Relaxed point defects in SnGe2Cd3Cu6S12 (I-42m)

Each is one defect in a periodic cell, named by the atoms that it adds and removes. Nearby atoms may have rearranged, and its site needn't be the most stable one. Unless it was free, the lattice is the bulk crystal's, which may come from another functional.

One S vacancy (Cd12Cu24Ge8S47Sn4), relaxed in r2SCAN:
95
Lattice="11.0429 0 0 -5.5215 11.0429 0 -8.2822 24.8465 15.9335" pbc="T T T"
Cd 2.931 8.458 0.044
Sn 0.386 0.382 0.097
Cd 2.505 2.507 0.088
S 4.074 4.073 1.474
S -1.351 4.23 1.469
S 6.792 6.794 1.515
S 1.394 6.925 1.5
S -1.345 9.651 1.469
S 4.405 9.923 1.488
S 1.335 12.371 1.526
Cu 8.263 5.521 2.748
Cu 2.804 5.554 2.696
Cu 5.519 8.324 2.68
Cu 2.816 11.039 2.694
Cu 0.01 13.835 2.706
Cu 0.009 8.277 2.754
Cu -2.397 10.765 3.077
Cu -5.795 14.186 3.079
S 4.047 7.046 3.928
S 1.53 9.564 3.93
S -3.982 15.093 3.944
S -1.497 7.015 3.957
S 7.018 9.521 3.985
S -1.483 12.566 3.951
S 4.007 12.556 3.986
S 1.48 15.073 3.964
Ge -2.761 19.32 5.319
Cd 0.015 11.021 5.366
Cd 5.51 11.035 5.39
Ge -2.775 13.789 5.362
Ge 2.731 13.819 5.367
Cd -5.53 16.559 5.381
Cd -0.02 16.58 5.37
Ge 2.775 19.305 5.367
S -1.522 15.047 6.747
S -4.007 18.075 6.735
S -1.527 20.56 6.746
S -4.019 12.547 6.764
S 1.498 12.553 6.758
S 3.996 15.054 6.768
S 1.511 18.072 6.758
S -7.026 20.566 6.761
Cu -0.013 13.803 7.974
Cu 5.512 13.803 7.977
Cu -2.77 16.56 7.964
Cu 2.755 16.568 7.984
Cu -5.513 19.314 7.97
Cu -0.009 19.321 7.963
Cu -8.281 22.075 7.974
Cu -2.768 22.079 7.963
S -4.281 15.316 9.179
S 1.239 15.316 9.175
S -1.253 17.805 9.168
S 4.273 17.811 9.181
S -4.281 20.838 9.174
S 1.242 20.827 9.171
S -6.776 23.332 9.182
S -1.253 23.319 9.169
Cd -2.767 19.32 10.548
Cd -2.756 24.848 10.549
Ge -5.528 16.562 10.592
Ge -0.009 16.561 10.584
Cd 2.765 19.33 10.566
Ge -5.522 22.087 10.588
Ge -0.005 22.074 10.58
Cd -8.284 24.851 10.571
S -6.792 20.841 11.976
S -1.266 20.811 11.964
S 1.253 23.336 11.956
S -4.256 23.354 11.955
S -1.257 26.331 11.975
S -6.784 26.351 11.973
S -9.784 28.869 11.96
S -4.264 28.866 11.961
Cu -2.761 22.09 13.168
Cu 2.734 22.1 13.203
Cu -5.542 24.826 13.194
Cu 0.021 24.827 13.197
Cu -8.3 27.596 13.199
Cu -2.778 27.586 13.175
Cu -11.053 30.365 13.164
Cu -5.529 30.354 13.19
S -1.425 23.504 14.408
S -7.005 23.551 14.413
S 1.472 26.126 14.413
S -4.122 26.18 14.416
S -6.944 29.014 14.421
S -1.443 29.027 14.385
S -9.614 31.696 14.386
S -4.114 31.7 14.414
Sn -2.759 24.851 15.917
Cd 0.023 27.556 15.861
Sn -2.835 30.291 15.919
Sn -8.228 30.425 15.917
Cd -11.15 33.095 15.865
